Relaxed structures from a DFT study of F on O's site in a stack of amorphous Ta2O5 between TiN(001) electrodes with 5.2 more O per nm²

They can include metastable forms and reference structures, such as a clean host or a free molecule. Learned potentials proposed many of the starting structures, and made any amorphous part.

A periodic cell (FN65O111Ta40Ti65), relaxed in r2SCAN:
282
Lattice="10.79 0 0 0 10.79 0 -1.1909 1.031 29.9205" pbc="T T T"
Ti 9.661 1.36 0.046
Ti 10.458 7.92 0.024
Ti 7.14 2.919 0.072
Ti 0.62 3.8 0.105
Ti 6.362 7.162 0.096
Ti 1.347 10.445 0.119
N 2.626 4.223 0.221
N 7.575 0.887 0.309
N 0.982 1.739 0.298
N 5.078 2.538 0.27
N 9.233 3.351 0.313
N 6.785 5.014 0.297
N 0.108 5.893 0.258
N 4.24 6.742 0.261
N 8.417 7.524 0.251
N 1.807 8.397 0.289
N 5.954 9.225 0.282
N 10.078 10.029 0.303
N 3.427 0.103 0.388
Ti 5.518 0.486 0.398
N 5.518 0.491 2.339
N 9.673 1.319 2.337
N 7.168 2.97 2.328
Ti 9.251 3.407 2.349
N 0.542 3.815 2.296
Ti 2.623 4.219 2.325
N 4.684 4.643 2.306
Ti 6.77 5.056 2.325
N 8.836 5.461 2.326
Ti 0.115 5.888 2.317
N 2.193 6.297 2.31
Ti 4.251 6.704 2.306
N 6.344 7.116 2.296
Ti 8.424 7.527 2.335
N 10.495 7.951 2.303
Ti 1.805 8.361 2.331
N 3.858 8.788 2.335
N 8.007 9.611 2.323
Ti 10.084 10.02 2.347
N 1.355 10.444 2.312
Ti 3.397 0.082 2.394
Ti 7.636 0.9 2.392
Ti 0.962 1.742 2.357
N 3.027 2.159 2.381
Ti 5.06 2.606 2.368
Ti 5.928 9.159 2.376
Ti 5.525 0.481 4.422
Ti 0.535 3.821 4.449
N 2.615 4.227 4.435
N 0.116 5.882 4.434
N 4.271 6.709 4.444
Ti 6.349 7.124 4.437
N 1.777 8.37 4.437
Ti 1.36 10.44 4.446
N 7.596 0.899 4.484
Ti 9.662 1.323 4.472
N 0.95 1.734 4.46
Ti 3.034 2.156 4.525
N 5.102 2.567 4.471
Ti 7.173 2.983 4.518
N 9.251 3.396 4.462
Ti 4.684 4.645 4.456
N 6.76 5.055 4.471
Ti 8.834 5.468 4.456
Ti 2.191 6.296 4.471
N 8.416 7.538 4.456
Ti 10.486 7.945 4.468
Ti 3.855 8.777 4.482
N 5.934 9.195 4.468
Ti 8.009 9.613 4.466
N 10.075 10.034 4.46
N 3.439 10.859 4.482
Ti 2.622 4.233 6.547
Ti 0.076 5.88 6.542
Ti 1.775 8.388 6.53
N 5.526 0.488 6.594
Ti 7.602 0.883 6.586
N 9.66 1.324 6.634
Ti 0.926 1.703 6.562
N 3.031 2.144 6.629
Ti 5.125 2.576 6.589
Ti 9.255 3.416 6.587
N 0.536 3.811 6.586
N 4.697 4.633 6.615
Ti 6.766 5.088 6.608
N 8.824 5.476 6.593
N 2.193 6.296 6.594
Ti 4.311 6.682 6.556
N 6.342 7.124 6.605
Ti 8.382 7.528 6.593
N 10.481 7.96 6.593
N 3.857 8.773 6.587
Ti 5.945 9.195 6.578
N 8.008 9.617 6.617
Ti 10.074 10.048 6.562
N 1.362 10.444 6.591
Ti 3.449 10.855 6.567
N 7.184 2.987 6.652
N 0.974 1.717 8.607
Ti 3.039 2.139 8.63
N 9.272 3.433 8.627
N 2.618 4.212 8.579
N 0.101 5.886 8.61
N 4.268 6.681 8.648
N 8.394 7.532 8.646
N 1.758 8.36 8.572
N 5.921 9.2 8.593
N 3.443 10.866 8.638
N 7.602 0.911 8.707
N 5.119 2.551 8.685
Ti 7.196 2.999 8.687
N 6.755 5.073 8.747
Ti 2.19 6.281 8.736
Ti -0.263 7.973 8.714
Ti 3.825 8.735 8.708
N 10.076 10.061 8.659
Ti 0.532 3.838 8.773
Ti 9.701 1.317 8.923
Ti 8.01 9.626 8.945
Ti 1.348 10.452 8.929
Ti 5.532 0.465 8.97
Ti 4.633 4.603 9.01
Ti 6.293 7.144 9.037
Ti 8.848 5.542 9.114
O 3.64 8.812 10.535
O 0.657 3.737 10.574
O 2.169 6.157 10.636
O -0.298 7.992 10.573
F 7.674 3.169 10.74
O 7.78 9.526 10.739
O 1.617 10.465 10.691
O 5.27 10.996 10.711
O 10.021 1.474 10.771
O 4.278 4.317 10.78
O 6.17 7.479 10.798
O 8.998 5.822 10.895
O 3.239 1.724 11.165
Ta 3.46 10.441 11.398
Ta 0.215 2.528 11.975
Ta 9.854 7.219 12.082
Ta 6.697 8.805 12.172
O 5.834 2.768 12.339
Ta 3.962 3.087 12.279
Ta 2.197 5.678 12.373
Ta 7.569 3.446 12.71
O 9.567 3.421 12.701
O 2.031 3.692 12.66
O 4.775 9.504 12.679
O 0.382 6.026 12.832
O 8.166 7.775 12.827
O 2.925 7.233 13.043
O -0.099 8.742 13.002
O 0.838 1.118 13.114
O 2.567 10.022 13.176
O 7.078 10.418 13.204
O 4.144 4.967 13.322
O 7.038 5.095 13.306
O 5.647 7.551 13.625
Ta 0.642 10.151 13.946
O 3.938 2.043 13.989
Ta 3.772 8.595 14.127
O 9.538 10.802 14.109
O 7.715 2.3 14.153
Ta 5.545 5.796 14.479
Ta 7.858 11.235 14.716
O 1.728 8.514 14.925
O 5.634 3.973 15.394
O 4.195 6.877 15.462
O 4.258 9.753 15.549
Ta 4.594 2.437 15.674
O 7.283 9.628 15.729
O 6.01 1.014 15.752
O 7.038 6.312 15.818
O 9.741 7.908 15.774
O 0.533 10.474 15.848
O 3.07 3.483 16.149
O 0.993 5.806 16.203
O 8.882 1.029 16.515
Ta 0.843 7.638 16.453
Ta 7.997 8.028 16.491
O 0.559 2.701 16.595
Ta 0.086 1.028 17.128
Ta 5.358 10.298 17.093
O 5.738 8.392 17.24
Ta 1.763 4.282 17.28
O 2.537 8.002 17.326
O 4.171 1.341 17.355
O 7.629 3.289 17.477
O 5.321 5.445 17.552
Ta 4.148 7.001 17.559
Ta 7.125 5.108 17.711
O 8.429 6.517 17.86
O 2.901 5.558 17.995
O 8.533 8.967 17.999
O 6.737 11.118 18.231
O 1.556 11.258 18.196
Ta 8.073 1.626 18.319
O 0.122 7.777 18.251
O 4.087 10.076 18.627
O 2.484 2.965 18.743
O 0.447 4.403 18.738
O 9.875 1.204 18.777
Ta 3.107 1.098 19.146
O 4.536 7.529 19.288
Ta 9.354 7.754 19.381
O 7.039 5.101 19.533
O 7.978 2.382 20.07
O 7.4 7.934 20.154
O 4.65 1.289 20.344
Ta 1.179 3.626 20.291
Ta 3.616 8.844 20.337
O 9.218 6.268 20.475
O 2.502 10.422 20.647
O 1.872 1.844 20.749
O 9.65 9.056 20.789
O 2.377 4.821 20.952
O 7.062 10.607 21.14
O -0.474 3.429 21.216
Ta 7.214 6.274 21.178
O 2.706 7.491 21.164
O 5.336 5.975 21.387
O 4.801 9.288 21.641
Ta 8.491 3.065 21.8
Ta 8.083 9.217 21.846
Ta 5.615 0.859 21.976
O 7.914 4.757 22.228
Ta 3.566 5.908 22.174
O 6.677 2.287 22.328
Ta 2.046 11.523 22.44
O 7.455 7.581 22.631
O 3.966 1.439 22.917
O 3.978 4.333 23.141
O 0.388 11.051 23.062
O 1.815 5.941 23.232
O 9.139 2.152 23.314
O 1.789 2.433 23.327
O 8.775 10.099 23.33
O 4.208 7.283 23.391
O 2.819 9.971 23.448
O 5.805 10.408 23.553
Ta 4.424 9.128 23.788
Ta 3.328 2.949 24.355
Ta 9.681 11.475 24.408
Ta 1.381 5.898 24.979
O 0.455 7.621 25.016
O 5.159 3.05 25.269
O 2.438 4.248 25.351
O -0.26 5.042 25.457
O 0.287 1.358 25.563
O 4.584 8.749 25.629
O 3.01 1.463 25.677
O 8.344 1.227 25.765
O 7.862 4.263 25.864
O 9.563 9.989 25.868
O 5.489 5.926 25.97
O 2.651 6.863 26.035
O 1.326 9.832 26.316
Ta 6.08 4.18 26.356
O 9.212 7.207 26.426
Ta -0.071 8.565 26.536
Ta 9.156 5.42 26.735
Ta 4.334 7.185 26.753
Ta 1.673 11.669 26.827
Ta 8.799 11.196 27.421
O 1.893 2.521 28.041
O 0.794 7.621 28.049
O 5.843 3.728 28.125
O 3.702 5.861 28.142
O 7.63 5.993 28.068
O 7.083 10.712 28.112
O -0.067 11.466 28.138
O 8.553 2.195 28.202
O -0.636 4.83 28.19
O 5.06 8.147 28.201
O 9.369 9.255 28.159
O 2.727 10.544 28.19
Ti 1.859 3.067 29.715
Ti 7.617 6.391 29.778
Ti 1.012 7.407 29.814
Ti 2.69 9.929 29.829
Ti 3.482 5.663 29.879
Ti 6.792 10.663 29.914

A periodic cell (FN65O111Ta40Ti65), relaxed in r2SCAN:
282
Lattice="10.79 0 0 0 10.79 0 -1.1909 1.031 29.9205" pbc="T T T"
Ti 10.461 7.9 0.025
Ti 7.984 9.609 0.006
Ti 9.664 1.338 0.058
Ti 7.141 2.893 0.082
Ti 0.62 3.774 0.105
Ti 6.362 7.142 0.085
Ti 1.346 10.421 0.125
N 2.629 4.2 0.224
N 7.575 0.863 0.317
N 0.981 1.716 0.306
N 5.081 2.516 0.271
N 9.238 3.329 0.318
N 6.784 4.997 0.298
N 0.112 5.871 0.263
N 4.244 6.719 0.267
N 8.416 7.5 0.259
N 1.807 8.372 0.294
N 5.954 9.2 0.294
N 10.079 10.004 0.315
N 3.429 0.078 0.397
Ti 5.519 0.463 0.405
N 5.52 0.463 2.347
N 9.675 1.292 2.343
N 7.171 2.945 2.331
N 0.545 3.789 2.303
Ti 2.628 4.197 2.326
N 4.687 4.617 2.314
Ti 6.768 5.031 2.329
N 8.838 5.435 2.335
Ti 0.121 5.86 2.323
N 2.196 6.27 2.317
Ti 4.251 6.677 2.31
N 6.346 7.09 2.314
Ti 8.429 7.502 2.345
N 10.497 7.923 2.312
Ti 1.807 8.33 2.341
N 3.86 8.759 2.348
N 8.008 9.583 2.335
N 1.357 10.416 2.323
Ti 7.639 0.87 2.4
Ti 0.965 1.718 2.367
N 3.028 2.131 2.384
Ti 5.065 2.579 2.376
Ti 9.249 3.379 2.357
Ti 5.929 9.132 2.387
Ti 10.086 9.994 2.357
Ti 3.399 10.841 2.402
Ti 5.527 0.455 4.431
N 2.617 4.196 4.442
N 0.12 5.852 4.445
N 7.599 0.871 4.498
Ti 9.668 1.29 4.478
N 0.952 1.703 4.469
Ti 3.033 2.126 4.528
N 5.106 2.538 4.48
Ti 7.178 2.955 4.516
N 9.255 3.365 4.474
Ti 0.535 3.787 4.459
Ti 4.686 4.61 4.463
N 6.764 5.02 4.473
Ti 8.842 5.438 4.463
Ti 2.195 6.264 4.482
N 4.273 6.677 4.451
Ti 6.351 7.088 4.482
N 8.421 7.506 4.465
Ti 10.491 7.917 4.481
N 1.781 8.339 4.451
Ti 3.859 8.749 4.495
N 5.938 9.165 4.48
Ti 8.012 9.581 4.477
N 10.079 10.002 4.474
Ti 1.363 10.411 4.458
N 3.442 10.829 4.49
Ti 1.781 8.352 6.55
N 5.53 0.458 6.603
Ti 7.613 0.856 6.607
N 9.665 1.29 6.642
Ti 0.924 1.67 6.571
N 3.033 2.11 6.639
Ti 5.135 2.542 6.596
Ti 9.25 3.38 6.603
N 0.538 3.775 6.595
Ti 2.628 4.202 6.559
N 4.699 4.596 6.612
Ti 6.774 5.022 6.607
N 8.832 5.438 6.596
Ti 0.088 5.842 6.558
N 2.193 6.262 6.611
Ti 4.289 6.643 6.567
N 6.347 7.085 6.645
Ti 8.408 7.494 6.594
N 10.489 7.928 6.609
N 3.862 8.74 6.606
Ti 5.947 9.185 6.592
N 8.011 9.584 6.637
Ti 10.072 10.017 6.582
N 1.365 10.409 6.604
Ti 3.451 10.817 6.577
N 7.191 2.946 6.67
N 0.984 1.677 8.614
Ti 3.025 2.098 8.641
N 2.619 4.173 8.593
N 0.107 5.851 8.625
N 1.779 8.324 8.604
N 5.927 9.172 8.608
N 3.447 10.833 8.631
N 7.611 0.862 8.724
N 5.118 2.521 8.683
N 9.266 3.394 8.656
N 6.766 5.022 8.745
N 4.262 6.639 8.651
N 8.405 7.498 8.661
Ti -0.271 7.945 8.734
Ti 3.851 8.709 8.744
N 10.075 10.021 8.677
Ti 7.218 2.981 8.769
Ti 0.535 3.801 8.791
Ti 2.202 6.251 8.77
Ti 6.318 7.034 8.806
Ti 1.374 10.403 8.949
Ti 5.529 0.463 8.983
Ti 9.714 1.261 8.972
Ti 7.972 9.588 8.977
Ti 4.627 4.539 9.056
Ti 8.876 5.505 9.159
O 0.621 3.691 10.573
O -0.277 7.984 10.594
O 3.782 8.829 10.59
O 2.182 6.101 10.678
O 1.686 10.385 10.707
O 5.245 11.085 10.717
O 10.084 1.387 10.771
F 7.511 3.041 10.776
O 4.283 4.236 10.791
O 6.148 7.228 10.753
O 7.645 9.489 10.804
O 9.058 5.819 10.909
O 3.166 1.703 11.197
Ta 3.496 10.458 11.462
Ta 0.252 2.479 12.003
Ta 6.561 8.467 11.997
Ta 9.863 7.227 12.111
Ta 3.871 3.079 12.345
Ta 2.204 5.714 12.443
O 5.668 2.761 12.586
O 9.543 3.253 12.71
O 1.927 3.708 12.688
O 8.12 7.709 12.787
O 4.991 9.561 12.767
O 7.514 1.029 12.929
Ta 7.571 2.97 12.911
O 0.379 6.079 12.909
O 2.924 7.312 13.018
O -0.151 8.821 13
O 0.933 1.067 13.103
O 2.664 9.997 13.213
O 6.962 4.888 13.284
O 4.029 4.972 13.319
O 5.575 7.431 13.572
Ta 0.687 10.131 13.988
O 3.72 2.014 14.066
Ta 3.866 8.551 14.174
O 9.651 10.943 14.19
Ta 5.687 5.642 14.386
O 7.862 2.681 14.716
Ta 7.983 0.66 14.759
O 1.714 8.489 14.9
O 7.493 9.585 15.104
O 5.526 3.957 15.432
O 4.181 6.948 15.502
O 4.167 9.767 15.609
O 5.946 0.987 15.727
Ta 4.473 2.428 15.695
O 7.012 6.341 15.743
O 9.735 7.886 15.699
O 0.52 10.377 15.936
O 2.986 3.555 16.154
O 0.923 5.789 16.219
Ta 0.753 7.661 16.403
Ta 7.914 8.182 16.352
O 8.863 1.04 16.583
O 0.531 2.623 16.623
O 6.025 8.68 17.11
Ta 5.265 10.399 17.116
Ta 0.057 0.949 17.198
Ta 1.605 4.246 17.246
O 2.438 8.021 17.335
O 4.066 1.436 17.373
O 7.672 3.375 17.518
O 5.307 5.456 17.541
Ta 3.936 6.862 17.488
Ta 7.116 5.195 17.671
O 8.339 6.68 17.799
O 8.563 9.145 17.794
O 2.792 5.511 18.064
O 0.049 7.851 18.21
O 6.665 11.279 18.226
O 1.513 11.225 18.282
Ta 8.048 1.717 18.375
O 4.048 10.16 18.639
O 0.346 4.386 18.746
O 9.837 1.212 18.831
O 2.385 2.961 18.751
O 4.571 7.651 19.056
Ta 3.059 1.136 19.202
Ta 9.261 7.888 19.279
O 7.052 5.197 19.497
O 7.958 2.477 20.126
O 7.321 8.05 20.08
Ta 1.129 3.628 20.294
Ta 3.648 8.818 20.274
O 4.616 1.414 20.354
O 9.184 6.422 20.407
O 9.545 9.208 20.693
O 2.578 10.429 20.701
O 1.802 1.831 20.781
O 2.349 4.797 20.943
O 2.727 7.437 21.037
Ta 7.196 6.376 21.112
O 6.986 10.736 21.062
O -0.498 3.492 21.264
O 5.315 6.022 21.324
O 4.842 9.141 21.597
Ta 8.472 3.164 21.846
Ta 8.004 9.338 21.779
Ta 5.606 0.99 21.974
Ta 3.56 5.896 22.133
O 7.91 4.877 22.201
O 6.655 2.405 22.394
Ta 2.043 11.519 22.471
O 7.418 7.688 22.566
O 3.95 1.464 22.932
O 3.974 4.326 23.11
O 0.397 11.033 23.113
O 1.798 5.955 23.201
O 8.725 10.203 23.266
O 9.138 2.224 23.352
O 1.775 2.435 23.353
O 4.16 7.257 23.367
O 2.867 9.961 23.445
O 5.809 10.437 23.449
Ta 4.47 9.104 23.716
Ta 3.315 2.975 24.364
Ta 9.653 11.513 24.406
Ta 1.387 5.935 24.952
O 0.447 7.641 25.002
O 5.151 3.053 25.27
O 2.453 4.294 25.35
O -0.239 5.059 25.452
O 0.256 1.377 25.588
O 4.695 8.711 25.557
O 2.987 1.485 25.681
O 8.313 1.219 25.772
O 7.873 4.258 25.863
O 9.55 9.99 25.851
O 5.496 5.909 25.975
O 2.665 6.914 26.009
O 1.316 9.84 26.312
Ta 6.09 4.168 26.361
O 9.215 7.201 26.425
Ta -0.082 8.574 26.531
Ta 9.171 5.412 26.73
Ta 4.35 7.199 26.723
Ta 1.655 11.675 26.829
Ta 8.789 11.184 27.423
O 0.79 7.618 28.043
O 1.884 2.511 28.056
O 5.851 3.716 28.129
O 3.705 5.862 28.126
O 7.642 5.981 28.071
O 7.081 10.693 28.122
O -0.073 11.447 28.148
O 8.552 2.175 28.21
O -0.632 4.813 28.19
O 5.039 8.16 28.192
O 9.364 9.244 28.156
O 2.721 10.535 28.19
Ti 1.86 3.048 29.733
Ti 7.622 6.369 29.783
Ti 1.009 7.386 29.805
Ti 2.69 9.911 29.824
Ti 3.488 5.646 29.856

A periodic cell (FN65O111Ta40Ti65), relaxed in r2SCAN:
282
Lattice="10.79 0 0 0 10.79 0 -1.1909 1.031 29.9205" pbc="T T T"
Ti 9.622 1.365 0.025
Ti 10.419 7.922 0.014
Ti 7.102 2.924 0.075
Ti 0.577 3.807 0.107
Ti 6.325 7.166 0.09
Ti 1.309 10.45 0.116
N 2.587 4.229 0.22
N 8.38 7.531 0.244
N 7.538 0.891 0.309
N 0.94 1.741 0.298
N 5.036 2.541 0.265
N 9.196 3.355 0.309
N 6.747 5.018 0.289
N 0.068 5.896 0.254
N 4.201 6.745 0.256
N 1.769 8.401 0.285
N 5.917 9.229 0.279
N 10.038 10.035 0.303
N 3.386 0.109 0.382
Ti 5.474 0.49 0.391
N 5.477 0.496 2.333
N 7.125 2.975 2.323
N 0.5 3.82 2.296
Ti 2.581 4.224 2.321
N 4.642 4.649 2.302
Ti 6.725 5.061 2.317
N 8.795 5.466 2.322
Ti 0.075 5.894 2.313
N 2.151 6.303 2.308
Ti 4.209 6.709 2.304
N 6.303 7.121 2.29
Ti 8.387 7.53 2.334
N 10.455 7.956 2.301
Ti 1.76 8.365 2.327
N 3.817 8.792 2.331
N 7.966 9.617 2.321
Ti 10.04 10.024 2.342
N 1.313 10.449 2.312
Ti 3.359 0.087 2.39
Ti 7.592 0.904 2.387
N 9.63 1.323 2.353
Ti 0.922 1.747 2.352
N 2.983 2.164 2.381
Ti 5.018 2.612 2.363
Ti 9.207 3.416 2.35
Ti 5.89 9.165 2.369
Ti 5.475 0.483 4.416
Ti 0.489 3.83 4.441
N 2.57 4.234 4.438
Ti 8.788 5.473 4.45
N 0.071 5.887 4.437
N 4.226 6.715 4.443
Ti 6.299 7.131 4.43
N 1.735 8.376 4.437
Ti 1.322 10.445 4.439
N 7.547 0.905 4.473
Ti 9.619 1.328 4.513
N 0.908 1.74 4.455
Ti 2.983 2.165 4.527
N 5.056 2.574 4.466
Ti 7.127 2.995 4.505
N 9.207 3.406 4.459
Ti 4.638 4.656 4.45
N 6.715 5.063 4.463
Ti 2.153 6.301 4.47
N 8.373 7.544 4.454
Ti 10.448 7.952 4.471
Ti 3.81 8.777 4.474
N 5.889 9.2 4.464
Ti 7.963 9.614 4.46
N 10.032 10.035 4.453
N 3.393 10.865 4.482
Ti 1.734 8.4 6.538
N 5.473 0.493 6.589
Ti 7.501 0.882 6.566
N 9.608 1.333 6.629
Ti 0.917 1.716 6.56
N 2.987 2.151 6.63
Ti 5.061 2.595 6.584
N 7.131 2.999 6.641
Ti 9.213 3.47 6.571
N 0.489 3.815 6.596
Ti 2.56 4.236 6.554
N 4.643 4.644 6.605
Ti 6.71 5.102 6.613
N 8.778 5.487 6.591
Ti 0.04 5.885 6.556
N 2.145 6.302 6.595
Ti 4.26 6.688 6.558
N 6.294 7.134 6.596
Ti 8.342 7.526 6.587
N 10.44 7.96 6.594
N 3.811 8.779 6.59
Ti 5.899 9.193 6.582
N 7.961 9.622 6.605
Ti 10.037 10.021 6.551
N 1.318 10.451 6.585
Ti 3.409 10.859 6.572
Ti 9.611 1.329 8.595
N 0.897 1.717 8.641
Ti 2.995 2.15 8.63
N 9.223 3.425 8.633
N 2.557 4.205 8.603
N 0.056 5.875 8.623
N 4.221 6.692 8.649
N 1.717 8.375 8.578
N 5.881 9.203 8.59
N 3.396 10.882 8.636
N 7.545 0.927 8.69
N 5.069 2.569 8.687
Ti 7.125 3.025 8.687
N 6.693 5.104 8.697
Ti 2.13 6.274 8.74
N 8.361 7.539 8.655
Ti -0.31 7.997 8.714
Ti 3.772 8.737 8.746
N 10.031 10.073 8.664
Ti 0.477 3.789 8.877
Ti 5.493 0.465 8.979
Ti 6.257 7.153 9.038
Ti 7.971 9.626 8.96
Ti 1.305 10.48 8.991
Ti 4.579 4.619 9.05
Ti 8.835 5.548 9.144
O 3.6 8.85 10.548
F 7.427 3.477 10.635
O 2.155 6.149 10.605
O -0.299 8.006 10.575
O 0.512 3.576 10.671
O 7.777 9.542 10.733
O 1.608 10.527 10.736
O 5.282 10.965 10.711
O 4.248 4.36 10.814
O 6.171 7.481 10.796
O 9.073 5.797 10.91
O 3.356 1.714 11.298
Ta 3.471 10.474 11.475
O 9.294 2.135 11.697
Ta 9.944 7.217 12.106
Ta 6.719 8.79 12.197
Ta 2.357 5.695 12.349
Ta 0.182 2.842 12.405
O 5.977 2.76 12.388
Ta 4.169 3.082 12.364
Ta 7.948 3.275 12.596
O 2.071 3.762 12.738
O 4.796 9.472 12.703
O 0.561 6.098 12.821
O 8.243 7.783 12.795
O 3.08 7.269 12.97
O -0.011 8.747 13
O 0.767 1.213 13.193
O 7.175 5.005 13.244
O 2.598 10.103 13.227
O 7.107 10.389 13.221
O 9.761 3.936 13.304
O 4.286 4.96 13.324
O 5.779 7.54 13.634
Ta 0.691 10.17 13.957
O 4.003 2.071 14.061
O 7.83 2.24 14.113
O 9.575 10.72 14.141
Ta 3.839 8.548 14.205
Ta 5.838 5.721 14.345
Ta 7.905 11.201 14.729
O 1.816 8.478 14.914
O 5.753 3.991 15.435
O 4.287 6.947 15.45
O 4.328 9.792 15.57
Ta 4.697 2.469 15.73
O 6.102 1.029 15.776
O 7.147 6.294 15.818
O 9.805 7.915 15.782
O 7.322 9.619 15.758
O 0.61 10.443 15.859
O 3.165 3.509 16.181
O 1.046 5.803 16.209
O 8.959 1.013 16.52
Ta 0.907 7.632 16.46
Ta 8.068 8.029 16.514
O 0.649 2.684 16.565
Ta 0.159 1.027 17.123
Ta 5.433 10.294 17.105
Ta 1.83 4.287 17.286
O 2.589 8.007 17.334
O 5.815 8.391 17.255
O 4.263 1.369 17.392
O 7.692 3.279 17.485
Ta 4.215 6.997 17.497
O 5.383 5.444 17.567
Ta 7.18 5.1 17.699
O 8.476 6.522 17.882
O 2.959 5.567 17.991
O 8.614 8.972 18.013
O 6.819 11.11 18.247
O 1.626 11.246 18.188
Ta 8.147 1.623 18.32
O 0.181 7.749 18.265
O 4.152 10.084 18.631
O 2.529 2.96 18.749
O 0.488 4.389 18.727
O 9.963 1.248 18.776
Ta 3.165 1.095 19.149
O 4.585 7.535 19.251
Ta 9.417 7.74 19.394
O 7.099 5.089 19.53
O 8.023 2.363 20.079
O 7.445 7.927 20.149
Ta 1.204 3.608 20.284
Ta 3.67 8.816 20.315
O 4.693 1.303 20.36
O 9.263 6.265 20.497
O 2.567 10.412 20.648
O 1.893 1.823 20.743
O 9.682 9.056 20.796
O 2.397 4.8 20.951
O 2.741 7.466 21.14
O 7.077 10.605 21.145
O -0.447 3.429 21.218
Ta 7.241 6.263 21.165
O 5.359 5.961 21.375
O 4.846 9.234 21.64
Ta 8.521 3.066 21.799
Ta 8.098 9.203 21.831
Ta 5.648 0.869 21.987
O 7.939 4.757 22.23
Ta 3.589 5.899 22.157
O 6.705 2.296 22.344
Ta 2.073 11.505 22.429
O 7.469 7.574 22.624
O 3.978 1.429 22.92
O 3.988 4.32 23.138
O 0.415 11.033 23.065
O 1.823 5.939 23.218
O 9.168 2.143 23.309
O 1.799 2.42 23.316
O 8.789 10.085 23.322
O 4.222 7.256 23.391
O 2.845 9.948 23.435
O 5.819 10.406 23.552
Ta 4.45 9.109 23.764
Ta 3.327 2.946 24.343
Ta 9.694 11.459 24.387
Ta 1.38 5.894 24.96
O 0.444 7.618 25.005
O 5.154 3.037 25.274
O 2.433 4.248 25.34
O -0.265 5.042 25.45
O 0.283 1.356 25.559
O 4.609 8.733 25.612
O 8.346 1.22 25.75
O 3.002 1.461 25.68
O 7.852 4.257 25.863
O 9.554 9.983 25.863
O 5.472 5.913 25.971
O 2.64 6.873 26.019
O 1.313 9.83 26.316
Ta 6.07 4.172 26.358
O 9.197 7.204 26.419
Ta -0.081 8.558 26.523
Ta 9.149 5.415 26.721
Ta 4.322 7.187 26.737
Ta 1.661 11.672 26.819
Ta 8.779 11.192 27.403
O 1.861 2.527 28.035
O 0.769 7.617 28.046
O 5.817 3.729 28.129
O 3.669 5.862 28.134
O 7.607 5.994 28.058
O 7.058 10.718 28.103
O -0.099 11.469 28.135
O 8.52 2.197 28.191
O -0.663 4.827 28.19
O 5.023 8.149 28.198
O 9.339 9.254 28.153
O 2.704 10.545 28.192
Ti 1.82 3.072 29.707
Ti 7.581 6.393 29.763
Ti 0.976 7.408 29.811
Ti 2.652 9.93 29.828
Ti 3.444 5.67 29.864
Ti 6.757 10.666 29.9
